Relaxed structures: I41/amd CaCrO4(101) on Pnma LaYO3(100)

3 cells of CaCrO4(101) on 2 of LaYO3(100), with [1-1-1] along [001]; the film is strained by +1.3% and −4.9% in the plane and +1.0% along its normal. The learned potential PET-MAD placed the film on the substrate, for up to three pairs of terminations. DFT then relaxed up to 6 Å on each side of the interface, with the rest of the substrate held and the rest of the film rigid, and the same atoms of each slab alone.

The interface (24 Ca, 24 Cr, 24 La, 168 O and 24 Y atoms), relaxed in r2SCAN+rVV10:
264
Lattice="5.8676 0 0 0 16.9742 0 0 0 50.4" pbc="T T F"
O 5.118 0.135 6.954
O 5.119 4.106 6.956
O 5.118 8.622 6.954
O 5.119 12.593 6.956
O 2.282 2.12 7.421
O 2.282 10.607 7.421
La 5.817 6.365 7.605
La 5.817 14.852 7.605
Y 3.102 0.098 7.814
Y 3.101 4.144 7.816
Y 3.102 8.585 7.814
Y 3.101 12.631 7.816
La 0.062 2.122 7.908
La 0.062 10.609 7.908
O 3.574 6.364 8.026
O 3.574 14.851 8.026
O 1.266 4.877 8.978
O 1.265 7.856 8.974
O 1.266 13.364 8.978
O 1.265 16.343 8.974
O 4.008 0.545 9.687
O 4.009 3.692 9.686
O 4.008 9.032 9.687
O 4.009 12.179 9.686
O 0.772 2.121 10.365
O 0.772 10.609 10.365
La 2.799 6.365 10.45
La 2.799 14.852 10.45
Y 0.029 0.01 10.769
Y 0.031 4.232 10.77
Y 0.029 8.497 10.769
Y 0.031 12.719 10.77
La 3.021 2.121 11.13
O 5.147 6.366 11.07
La 3.021 10.608 11.13
O 5.147 14.853 11.07
O 1.808 4.83 11.973
O 1.808 7.901 11.973
O 1.808 13.317 11.973
O 1.808 16.388 11.973
O 4.741 0.587 12.654
O 4.741 3.657 12.654
O 4.741 9.074 12.654
O 4.741 12.144 12.654
O 2.17 2.122 13.469
La 0.093 6.365 13.53
O 2.17 10.609 13.469
La 0.093 14.852 13.53
Y 2.934 0 13.832
Y 2.934 4.244 13.832
Y 2.934 8.487 13.832
Y 2.934 12.731 13.832
La 5.774 2.122 14.134
La 5.774 10.609 14.134
O 3.697 6.365 14.196
O 3.697 14.852 14.196
O 1.126 4.83 15.01
O 1.126 7.901 15.01
O 1.126 13.317 15.01
O 1.126 16.388 15.01
O 4.06 0.587 15.691
O 4.06 3.657 15.691
O 4.06 9.074 15.691
O 4.06 12.144 15.691
O 0.764 2.122 16.506
O 0.764 10.609 16.506
La 2.841 6.365 16.567
La 2.841 14.852 16.567
Y 0 0 16.87
Y 0 4.244 16.87
Y 0 8.487 16.87
Y 0 12.731 16.87
La 3.027 2.122 17.172
O 5.104 6.365 17.233
La 3.027 10.609 17.172
O 5.104 14.852 17.233
O 1.808 4.83 18.048
O 1.808 7.901 18.048
O 1.808 13.317 18.048
O 1.808 16.388 18.048
O 4.741 0.587 18.729
O 4.741 3.657 18.729
O 4.741 9.074 18.729
O 4.741 12.144 18.729
La 0.108 6.383 19.535
O 2.231 2.149 19.606
O 2.181 10.603 19.586
La 0.069 14.876 19.62
Y 2.975 4.265 19.904
Y 2.953 8.502 19.937
Y 2.938 12.725 19.913
Y 2.953 0.005 19.956
La 5.772 2.092 20.219
La 5.76 10.579 20.239
O 3.733 6.399 20.304
O 3.648 14.846 20.337
O 1.01 8.019 20.969
O 1.034 16.516 20.984
O 1.171 4.941 21.063
O 1.097 13.259 21.055
O 4.209 0.727 21.708
O 4.228 3.72 21.724
O 4.161 9.119 21.76
O 4.013 12.151 21.847
O 0.773 2.162 22.575
La 2.988 6.345 22.684
O 0.64 10.57 22.708
La 2.942 14.659 22.782
Y 0.199 4.316 22.89
Y 0.136 8.392 22.883
Y 0.033 12.786 22.881
Y 0.113 16.93 22.911
O 5.193 14.877 23.027
La 2.991 2.256 23.12
La 2.894 10.523 23.295
O 5.225 6.35 23.584
O 2.135 8.241 23.641
O 2.213 4.477 23.716
O 2.18 16.66 23.756
O 1.898 12.772 24.072
O 4.85 1.104 24.869
O 4.737 12.455 24.954
O 5.486 3.707 25.184
O 1.518 1.853 25.559
O 3.922 14.923 25.61
Cr 5.806 2.189 25.752
Ca 5.164 5.998 25.841
Ca 2.957 16.946 25.756
O 2.097 9.829 26.005
Ca 1.044 11.949 26.021
O 3.601 7.616 26.195
Cr 4.207 13.434 26.201
O 3.138 4.589 26.585
O 0.947 7.391 26.644
O 5.063 10.338 26.601
O 1.162 15.668 26.638
Cr 2.282 8.372 26.761
O 2.877 12.885 27.014
O 5.418 2.07 27.316
O 5.423 13.491 27.266
O 2.661 0.161 28.147
Cr 3.453 4.743 28.14
O 4.891 5.553 28.224
Cr 5.347 10.423 28.177
Cr 1.409 16.05 28.172
O 0.899 11.227 28.333
O 2.446 8.569 28.398
O 3.477 3.279 28.926
O 2.211 5.492 28.922
O 5.387 8.935 28.878
O 0.019 16.616 28.862
O 4.144 11.179 29.002
O 1.778 14.741 29.091
Ca 0.606 7.036 29.23
Ca 4.381 1.274 29.326
Ca 2.439 12.571 29.331
Ca 3.595 9.227 30.385
Ca 1.769 3.672 30.526
Ca 5.662 14.916 30.545
O 2.514 1.505 30.849
O 4.47 7.163 30.849
O 0.558 12.821 30.849
O 0.148 5.186 30.941
O 2.104 10.844 30.941
O 4.06 16.502 30.941
O 5.55 2.2 31.232
O 1.638 7.858 31.232
O 3.594 13.516 31.232
O 3.307 4.934 31.614
O 5.263 10.593 31.614
O 1.351 16.251 31.614
Cr 2.742 0.141 31.715
Cr 4.698 5.799 31.715
Cr 0.786 11.457 31.715
Cr 5.844 2.398 32.844
Cr 1.933 8.056 32.844
Cr 3.889 13.714 32.844
O 1.371 3.259 32.94
O 3.327 8.917 32.94
O 5.283 14.575 32.94
O 3.034 0.336 33.328
O 4.99 5.994 33.328
O 1.079 11.652 33.328
O 4.529 3.013 33.621
O 0.618 8.671 33.621
O 2.573 14.329 33.621
O 0.205 1.034 33.709
O 2.161 6.692 33.709
O 4.117 12.35 33.709
Ca 2.997 4.594 34.098
Ca 4.953 10.252 34.098
Ca 1.041 15.911 34.098
Ca 4.187 1.173 35.237
Ca 0.275 6.832 35.237
Ca 2.231 12.49 35.237
O 1.114 4.735 35.623
O 3.069 10.393 35.623
O 5.025 16.051 35.623
O 2.659 2.758 35.715
O 4.615 8.416 35.715
O 0.703 14.074 35.715
O 4.149 5.43 36.006
O 0.238 11.088 36.006
O 2.193 16.746 36.006
O 5.818 2.507 36.388
O 1.906 8.165 36.388
O 3.862 13.823 36.388
Cr 1.342 3.371 36.489
Cr 3.298 9.029 36.489
Cr 5.253 14.687 36.489
Cr 4.444 5.628 37.618
Cr 0.532 11.286 37.618
Cr 2.488 16.944 37.618
O 3.882 0.832 37.714
O 5.838 6.49 37.714
O 1.926 12.148 37.714
O 1.634 3.566 38.102
O 3.59 9.224 38.102
O 5.545 14.883 38.102
O 1.173 0.585 38.395
O 3.129 6.243 38.395
O 5.084 11.901 38.395
O 4.672 4.264 38.483
O 0.761 9.922 38.483
O 2.716 15.58 38.483
Ca 5.513 2.191 38.896
Ca 1.602 7.849 38.896
Ca 3.557 13.507 38.896
Ca 2.702 4.43 39.997
Ca 4.658 10.088 39.997
Ca 0.746 15.747 39.997
O 3.541 2.38 40.325
O 5.497 8.038 40.325
O 1.585 13.696 40.325
O 5.141 0.378 40.527
O 1.23 6.036 40.527
O 3.186 11.694 40.527
O 0.576 3.057 40.977
O 4.432 5.641 41.04
O 2.532 8.715 40.977
O 0.521 11.3 41.04
O 4.488 14.373 40.977
O 2.477 16.957 41.04
Cr 3.774 1.002 41.173
Cr 5.73 6.66 41.173
Cr 1.818 12.318 41.173
Cr 0.962 3.245 42.558
O 2.385 4.091 42.553
Cr 2.918 8.903 42.558
O 4.341 9.749 42.553
Cr 4.873 14.561 42.558
O 0.429 15.407 42.553
O 3.932 1.267 42.751
O 0.02 6.925 42.751
O 1.976 12.583 42.751
O 1.151 1.821 43.32
Ca 3.99 5.455 43.257
O 3.106 7.48 43.32
Ca 0.079 11.113 43.257
O 5.062 13.138 43.32
Ca 2.034 16.771 43.257
O 5.711 4.071 43.404
O 1.799 9.729 43.404
O 3.755 15.387 43.404

The strained slab of I41/amd CaCrO4(101) alone (24 Ca, 24 Cr and 96 O atoms), relaxed in r2SCAN+rVV10:
144
Lattice="5.8676 0 0 0 16.9742 0 0 0 30.72" pbc="T T F"
O 1.445 1.657 6.639
O 3.401 7.315 6.64
O 5.357 12.973 6.64
O 0.136 3.904 6.709
O 2.093 9.562 6.709
O 4.048 15.22 6.709
Ca 3.154 0.263 6.756
Ca 5.11 5.92 6.756
Ca 1.198 11.579 6.756
O 3.224 4.458 7.28
O 5.18 10.117 7.28
O 1.268 15.775 7.28
O 4.759 1.63 7.47
Cr 0.315 2.479 7.474
O 0.847 7.288 7.468
Cr 2.271 8.137 7.474
O 2.804 12.946 7.469
Cr 4.227 13.795 7.474
Cr 3.382 4.724 8.857
Cr 5.338 10.382 8.857
Cr 1.426 16.04 8.857
O 2.726 0.082 8.985
O 4.682 5.74 8.985
O 0.77 11.398 8.985
O 0.694 2.667 9.056
O 2.649 8.324 9.057
O 4.606 13.983 9.057
O 2.016 5.35 9.508
O 3.972 11.008 9.508
O 0.061 16.666 9.509
O 3.613 3.345 9.708
O 5.568 9.003 9.707
O 1.657 14.661 9.707
Ca 4.452 1.295 10.033
Ca 0.54 6.953 10.033
Ca 2.496 12.611 10.033
Ca 1.641 3.536 11.123
Ca 3.597 9.194 11.123
Ca 5.553 14.852 11.124
O 2.484 1.463 11.539
O 4.44 7.121 11.539
O 0.528 12.779 11.539
O 0.118 5.144 11.63
O 2.074 10.802 11.63
O 4.03 16.46 11.63
O 5.52 2.158 11.922
O 1.608 7.816 11.922
O 3.564 13.474 11.922
O 3.277 4.893 12.303
O 5.233 10.551 12.303
O 1.321 16.209 12.303
Cr 2.712 0.099 12.404
Cr 4.668 5.757 12.404
Cr 0.756 11.415 12.404
Cr 5.814 2.356 13.534
Cr 1.903 8.014 13.534
Cr 3.858 13.672 13.534
O 1.341 3.217 13.629
O 3.297 8.875 13.629
O 5.253 14.533 13.629
O 3.004 0.294 14.018
O 4.96 5.952 14.018
O 1.048 11.61 14.018
O 4.499 2.971 14.311
O 0.587 8.629 14.311
O 2.543 14.287 14.311
O 0.175 0.992 14.398
O 2.131 6.65 14.398
O 4.087 12.308 14.398
Ca 2.967 4.553 14.788
Ca 4.923 10.211 14.788
Ca 1.011 15.869 14.788
Ca 4.157 1.132 15.927
Ca 0.245 6.79 15.927
Ca 2.201 12.448 15.927
O 1.083 4.694 16.313
O 3.039 10.351 16.313
O 4.995 16.01 16.313
O 2.629 2.716 16.404
O 4.585 8.374 16.404
O 0.673 14.032 16.404
O 4.119 5.388 16.696
O 0.207 11.046 16.696
O 2.163 16.704 16.696
O 5.788 2.465 17.078
O 1.876 8.123 17.078
O 3.832 13.781 17.078
Cr 1.312 3.33 17.178
Cr 3.267 8.988 17.178
Cr 5.223 14.646 17.178
Cr 4.414 5.586 18.308
Cr 0.502 11.244 18.308
Cr 2.458 16.902 18.308
O 3.852 0.79 18.404
O 5.808 6.448 18.404
O 1.896 12.106 18.404
O 1.604 3.525 18.792
O 3.559 9.183 18.792
O 5.515 14.841 18.792
O 1.143 0.543 19.085
O 3.098 6.202 19.085
O 5.054 11.86 19.085
O 4.642 4.223 19.172
O 0.731 9.881 19.172
O 2.686 15.539 19.172
Ca 5.483 2.149 19.586
Ca 1.571 7.807 19.586
Ca 3.527 13.465 19.586
Ca 2.672 4.389 20.686
Ca 4.628 10.047 20.686
Ca 0.716 15.705 20.686
O 3.511 2.338 21.014
O 5.467 7.996 21.014
O 1.555 13.655 21.014
O 5.111 0.336 21.217
O 1.199 5.994 21.217
O 3.155 11.652 21.217
O 0.546 3.015 21.667
O 4.402 5.6 21.73
O 2.502 8.673 21.667
O 0.491 11.258 21.73
O 4.458 14.332 21.667
O 2.446 16.916 21.73
Cr 3.744 0.961 21.863
Cr 5.7 6.619 21.863
Cr 1.788 12.277 21.863
Cr 0.932 3.203 23.247
O 2.355 4.049 23.242
Cr 2.887 8.861 23.247
O 4.311 9.707 23.242
Cr 4.843 14.519 23.247
O 0.399 15.365 23.242
O 3.902 1.225 23.441
O 5.858 6.883 23.441
O 1.946 12.541 23.441
Ca 3.96 5.413 23.946
Ca 0.048 11.071 23.946
Ca 2.004 16.729 23.946
O 1.12 1.78 24.009
O 3.076 7.438 24.009
O 5.032 13.096 24.009
O 5.681 4.029 24.093
O 1.769 9.687 24.093
O 3.725 15.345 24.093

The interface (24 Ca, 24 Cr, 24 La, 168 O and 24 Y atoms), relaxed in r2SCAN+rVV10:
264
Lattice="5.8676 0 0 0 16.9742 0 0 0 53.76" pbc="T T F"
O 5.118 0.135 7.426
O 5.119 4.106 7.428
O 5.118 8.622 7.426
O 5.119 12.593 7.428
O 2.282 2.12 7.893
O 2.282 10.607 7.893
La 5.817 6.365 8.076
La 5.817 14.852 8.076
Y 3.102 0.098 8.286
Y 3.101 4.144 8.288
Y 3.102 8.585 8.286
Y 3.101 12.631 8.288
La 0.062 2.122 8.38
La 0.062 10.609 8.38
O 3.574 6.364 8.497
O 3.574 14.851 8.497
O 1.266 4.877 9.45
O 1.265 7.856 9.446
O 1.266 13.364 9.45
O 1.265 16.343 9.446
O 4.008 0.545 10.159
O 4.009 3.692 10.158
O 4.008 9.032 10.159
O 4.009 12.179 10.158
O 0.772 2.121 10.837
O 0.772 10.609 10.837
La 2.799 6.365 10.922
La 2.799 14.852 10.922
Y 0.029 0.01 11.241
Y 0.031 4.232 11.242
Y 0.029 8.497 11.241
Y 0.031 12.719 11.242
O 5.147 6.366 11.542
O 5.147 14.853 11.542
La 3.021 2.121 11.602
La 3.021 10.608 11.602
O 1.808 4.83 12.445
O 1.808 7.901 12.445
O 1.808 13.317 12.445
O 1.808 16.388 12.445
O 4.741 0.587 13.126
O 4.741 3.657 13.126
O 4.741 9.074 13.126
O 4.741 12.144 13.126
O 2.17 2.122 13.94
O 2.17 10.609 13.94
La 0.093 6.365 14.002
La 0.093 14.852 14.002
Y 2.934 0 14.304
Y 2.934 4.244 14.304
Y 2.934 8.487 14.304
Y 2.934 12.731 14.304
La 5.774 2.122 14.606
La 5.774 10.609 14.606
O 3.697 6.365 14.668
O 3.697 14.852 14.668
O 1.126 4.83 15.482
O 1.126 7.901 15.482
O 1.126 13.317 15.482
O 1.126 16.388 15.482
O 4.06 0.587 16.163
O 4.06 3.657 16.163
O 4.06 9.074 16.163
O 4.06 12.144 16.163
O 0.764 2.122 16.978
La 2.841 6.365 17.039
O 0.764 10.609 16.978
La 2.841 14.852 17.039
Y 0 0 17.341
Y 0 4.244 17.341
Y 0 8.487 17.341
Y 0 12.731 17.341
La 3.027 2.122 17.643
La 3.027 10.609 17.643
O 5.104 6.365 17.705
O 5.104 14.852 17.705
O 1.808 4.83 18.52
O 1.808 7.901 18.52
O 1.808 13.317 18.52
O 1.808 16.388 18.52
O 4.741 0.587 19.201
O 4.741 3.657 19.201
O 4.741 9.074 19.201
O 4.741 12.144 19.201
O 2.222 2.119 20.079
La 0.083 6.394 20.084
O 2.211 10.612 20.115
La 0.105 14.852 20.051
Y 2.982 0.009 20.407
Y 2.954 4.26 20.385
Y 2.937 8.479 20.389
Y 2.975 12.732 20.402
La 5.761 2.149 20.706
La 5.748 10.583 20.736
O 3.687 6.372 20.766
O 3.718 14.854 20.802
O 1.117 4.836 21.521
O 1.06 8.002 21.54
O 1.073 13.245 21.465
O 1.18 16.348 21.582
O 4.26 0.618 22.211
O 4.208 3.639 22.178
O 4.134 9.053 22.212
O 4.228 12.087 22.181
O 0.751 2.137 23.028
La 2.932 6.382 23.206
O 0.591 10.604 23.191
La 3.019 14.918 23.221
Y 0.166 12.827 23.329
Y 0.139 4.33 23.404
Y 0.22 16.933 23.389
Y 0.06 8.406 23.477
La 2.964 2.215 23.626
La 2.87 10.55 23.576
O 5.222 14.877 23.716
O 5.166 6.346 23.756
O 2.246 12.781 24.107
O 2.272 0.023 24.264
O 2.155 4.45 24.282
O 2.054 8.229 24.328
O 4.426 9.316 25.345
O 5.159 3.144 25.352
O 1.679 14.755 25.463
O 2.304 10.293 26.686
Cr 3.64 9.358 26.77
Cr 5.246 3.607 26.911
Cr 1.314 15.048 26.966
O 0 16.026 27
O 4.173 4.785 27.162
O 0.89 4.108 27.401
O 3.389 7.869 27.471
O 4.704 10.07 27.832
O 1.089 13.573 27.764
O 2.644 15.684 27.759
O 4.931 2.294 27.87
Ca 2.375 5.825 28.036
Ca 0.652 11.402 28.048
Ca 4.303 0.13 28.191
Ca 1.051 2.559 29.323
Ca 5.001 8.223 29.324
Ca 3 13.88 29.292
O 0.899 9.62 29.625
O 0.267 0.474 29.71
O 2.731 4.037 29.657
O 4.102 6.199 29.725
O 2.321 11.747 29.664
O 4.725 15.299 29.694
O 1.133 6.712 29.949
O 3.068 1.076 29.989
O 5.12 12.336 29.981
O 5.364 3.862 30.356
O 3.446 9.409 30.448
O 1.466 15.104 30.423
Cr 3.982 4.738 30.461
Cr 2.102 10.337 30.482
Cr 0.106 16.008 30.479
Cr 2.845 1.311 31.601
Cr 0.91 6.953 31.576
Cr 4.826 12.609 31.57
O 1.544 2.303 31.71
O 5.486 7.95 31.696
O 3.515 13.594 31.656
O 3.709 4.887 32.057
O 1.753 10.545 32.057
O 5.665 16.203 32.057
O 4.17 1.906 32.35
O 0.67 5.585 32.437
O 2.214 7.564 32.35
O 4.582 11.243 32.437
O 0.258 13.222 32.35
O 2.626 16.901 32.437
Ca 5.702 3.487 32.827
Ca 3.746 9.145 32.827
Ca 1.79 14.803 32.827
Ca 4.512 0.066 33.966
Ca 2.556 5.725 33.966
Ca 0.601 11.383 33.966
O 0.173 1.651 34.444
O 1.718 3.628 34.352
O 4.084 7.309 34.444
O 5.63 9.286 34.352
O 2.128 12.967 34.444
O 3.674 14.944 34.352
O 4.55 4.323 34.735
O 2.594 9.981 34.735
O 0.638 15.639 34.735
O 2.881 1.4 35.117
O 0.925 7.058 35.117
O 4.837 12.716 35.117
Cr 1.49 2.264 35.218
Cr 5.402 7.922 35.218
Cr 3.446 13.58 35.218
Cr 4.256 4.521 36.347
Cr 2.3 10.179 36.347
Cr 0.344 15.837 36.347
O 2.861 5.383 36.443
O 0.906 11.041 36.443
O 4.817 16.699 36.443
O 1.198 2.459 36.831
O 5.11 8.117 36.831
O 3.154 13.775 36.831
O 5.571 5.136 37.124
O 3.615 10.794 37.124
O 1.659 16.452 37.124
O 4.027 3.157 37.212
O 2.071 8.815 37.212
O 0.115 14.473 37.212
Ca 3.191 1.06 37.601
Ca 1.235 6.718 37.601
Ca 5.147 12.376 37.601
Ca 0.045 3.297 38.741
Ca 3.957 8.955 38.741
Ca 2.001 14.613 38.741
O 5.075 1.201 39.126
O 3.119 6.859 39.126
O 1.163 12.517 39.126
O 1.573 4.882 39.218
O 5.485 10.54 39.218
O 3.529 16.198 39.218
O 2.039 1.896 39.509
O 0.083 7.554 39.509
O 3.995 13.212 39.509
O 4.184 4.494 39.869
O 2.228 10.152 39.869
O 0.272 15.81 39.869
Cr 2.888 5.483 39.982
Cr 0.932 11.141 39.982
Cr 4.844 16.799 39.982
Cr 1.728 2.087 41.092
Cr 5.64 7.745 41.092
Cr 3.684 13.404 41.092
O 0.379 3.008 41.168
O 4.291 8.666 41.168
O 2.335 14.324 41.168
O 4.595 0.064 41.587
O 2.639 5.722 41.587
O 0.683 11.38 41.587
O 1.54 0.651 41.848
O 5.452 6.309 41.848
O 3.496 11.967 41.848
O 2.982 2.779 41.875
O 1.027 8.437 41.875
O 4.938 14.095 41.875
Ca 4.695 4.211 42.316
Ca 2.739 9.869 42.316
Ca 0.783 15.527 42.316
Ca 3.319 0.976 43.454
Ca 1.363 6.635 43.454
Ca 5.275 12.293 43.454
O 0.607 4.566 43.91
O 4.518 10.224 43.91
O 2.563 15.882 43.91
O 4.944 2.445 43.953
O 2.988 8.103 43.953
O 1.032 13.761 43.953
O 1.718 2.145 44.527
O 5.63 7.803 44.527
O 3.674 13.461 44.527
Cr 0.417 3.103 44.72
Cr 4.329 8.761 44.72
Cr 2.373 14.419 44.72
O 0.144 3.333 46.249
O 4.056 8.992 46.249
O 2.1 14.65 46.249

The strained slab of I41/amd CaCrO4(101) alone (24 Ca, 24 Cr and 96 O atoms), relaxed in r2SCAN+rVV10:
144
Lattice="5.8676 0 0 0 16.9742 0 0 0 34.56" pbc="T T F"
O 5.71 3.408 6.825
O 3.747 9.059 6.825
O 1.792 14.717 6.825
Cr 5.428 3.69 8.341
Cr 3.474 9.347 8.342
Cr 1.518 15.005 8.341
O 4.161 4.706 8.502
O 2.216 10.373 8.506
O 0.258 16.029 8.505
O 0.927 4.313 9.105
O 4.849 9.962 9.098
O 2.891 15.621 9.099
O 5.184 2.252 9.186
O 3.223 7.913 9.192
O 1.268 13.571 9.191
Ca 4.485 0.149 9.586
Ca 2.528 5.809 9.587
Ca 0.573 11.466 9.586
Ca 1.132 2.588 10.744
Ca 5.045 8.246 10.745
Ca 3.089 13.904 10.745
O 0.369 0.495 11.217
O 2.863 4.005 11.182
O 4.282 6.152 11.216
O 0.909 9.662 11.181
O 2.325 11.811 11.217
O 4.821 15.32 11.181
O 3.196 1.057 11.477
O 1.24 6.715 11.478
O 5.151 12.372 11.477
O 5.466 3.804 11.903
O 3.512 9.465 11.903
O 1.556 15.123 11.902
Cr 4.107 4.711 11.97
Cr 2.152 10.37 11.97
Cr 0.196 16.028 11.97
Cr 2.941 1.31 13.077
Cr 0.985 6.969 13.078
Cr 4.897 12.626 13.078
O 1.644 2.3 13.188
O 5.556 7.958 13.188
O 3.6 13.616 13.188
O 3.792 4.895 13.553
O 1.837 10.553 13.553
O 5.748 16.211 13.553
O 4.253 1.914 13.846
O 2.298 7.572 13.846
O 0.342 13.23 13.846
O 0.754 5.593 13.933
O 4.665 11.251 13.933
O 2.71 16.909 13.933
Ca 5.785 3.496 14.323
Ca 3.829 9.154 14.323
Ca 1.874 14.812 14.323
Ca 4.596 0.075 15.462
Ca 2.64 5.733 15.462
Ca 0.684 11.391 15.462
O 1.802 3.636 15.848
O 5.713 9.295 15.848
O 3.757 14.953 15.848
O 0.256 1.659 15.939
O 4.168 7.317 15.939
O 2.212 12.975 15.939
O 4.633 4.331 16.231
O 2.678 9.989 16.231
O 0.722 15.648 16.231
O 2.965 1.408 16.613
O 1.009 7.066 16.613
O 4.92 12.724 16.613
Cr 1.573 2.272 16.713
Cr 5.485 7.931 16.713
Cr 3.529 13.589 16.713
Cr 4.339 4.529 17.843
Cr 2.383 10.188 17.843
Cr 0.427 15.845 17.843
O 2.945 5.391 17.939
O 0.989 11.049 17.939
O 4.901 16.707 17.939
O 1.281 2.467 18.327
O 5.193 8.126 18.327
O 3.237 13.784 18.327
O 5.654 5.144 18.62
O 3.698 10.803 18.62
O 1.742 16.461 18.62
O 4.11 3.166 18.707
O 2.154 8.824 18.707
O 0.199 14.482 18.707
Ca 3.274 1.068 19.097
Ca 1.318 6.726 19.097
Ca 5.23 12.384 19.097
Ca 0.129 3.305 20.236
Ca 4.04 8.963 20.236
Ca 2.084 14.622 20.236
O 5.158 1.209 20.622
O 3.202 6.867 20.622
O 1.246 12.525 20.622
O 1.657 4.89 20.714
O 5.568 10.548 20.714
O 3.612 16.206 20.714
O 2.122 1.904 21.005
O 0.166 7.562 21.005
O 4.078 13.22 21.005
O 4.267 4.502 21.365
O 2.311 10.16 21.365
O 0.356 15.818 21.365
Cr 2.971 5.492 21.477
Cr 1.015 11.149 21.477
Cr 4.927 16.808 21.477
Cr 1.812 2.096 22.588
Cr 5.723 7.754 22.588
Cr 3.767 13.412 22.588
O 0.463 3.016 22.664
O 4.374 8.675 22.664
O 2.419 14.332 22.664
O 4.678 0.072 23.083
O 2.722 5.73 23.083
O 0.766 11.388 23.083
O 1.623 0.659 23.344
O 5.535 6.318 23.344
O 3.579 11.976 23.344
O 3.066 2.788 23.371
O 1.11 8.445 23.371
O 5.022 14.104 23.371
Ca 4.778 4.219 23.812
Ca 2.822 9.877 23.812
Ca 0.866 15.535 23.812
Ca 3.402 0.985 24.95
Ca 1.446 6.643 24.95
Ca 5.358 12.301 24.95
O 5.027 2.453 25.449
O 0.69 4.574 25.406
O 3.071 8.111 25.449
O 4.602 10.232 25.406
O 1.115 13.769 25.449
O 2.646 15.89 25.406
O 1.801 2.154 26.023
O 5.713 7.812 26.023
O 3.757 13.47 26.023
Cr 0.5 3.111 26.215
Cr 4.412 8.769 26.215
Cr 2.456 14.427 26.215
O 0.227 3.342 27.745
O 4.139 9 27.745
O 2.183 14.658 27.745
